Crystal record: ZnPI (Cmcm)

This crystal was derived from ZnSbI (P21/m; itself a constructed crystal) by replacing Sb by P.

r2SCAN+D3(BJ): meta-GGA DFT, gave the structure
rVV10: plane-wave DFT, relaxed for itself
HSE06+D3(BJ): hybrid DFT, relaxed for itself

Computing times, on virtual CPUs of a shared AMD EPYC server
Method | k-points | One run
r2SCAN+D3(BJ) | 8×9×8 | 77 s on 1 CPU
rVV10 | 8×9×8 | 50 s on 1 CPU
HSE06+D3(BJ) | 8×9×8 | 57 s on 8 CPUs
One run is the wall time to compute the 6-atom cell from scratch, at fixed geometry with those k-points, plus any analysis of its bands, orbitals and charges, which differs between methods.

A machine-learned potential finds that this structure, once disturbed, distorts and gains at least 8 meV per atom. The formation energy's elemental references include the I2 molecule and orthorhombic P. HSE06+D3(BJ): In tests on layered crystals, this functional made a layer's own lattice about 1% too small, and put the layers about 3% too close. The density of states is a broadened average over interpolated bands, and can be 20% or more from the value at the Fermi level itself.

The crystal is orthorhombic, Cmcm (No. 63), with a = 4.045 Å, b = 20.945 Å, c = 3.791 Å. Its sites are Zn 4c (0, 0.0889, 3/4); P 4c (0, 0.4687, 1/4); I 4c (0, 0.1737, 1/4).

Property | r2SCAN+D3(BJ) | rVV10 | HSE06+D3(BJ)
Formation energy (eV/atom) | −0.521 | −0.512 | −0.537
Volume per atom (Å³) | 26.77 | 27.59 | 26.00
Bulk modulus (GPa) | n/a | 30 | n/a
Density of states at E_F (states/eV per atom) | 0.17 | 0.19 | n/a
Shear modulus (GPa) | n/a | 15 | n/a
Highest phonon at Γ (cm⁻¹) | 372 | n/a | 471

It has no band gap in r2SCAN+D3(BJ), and the states at the Fermi level are mainly P p.

At 0 K, r2SCAN+D3(BJ) finds no imaginary vibration at the zone centre.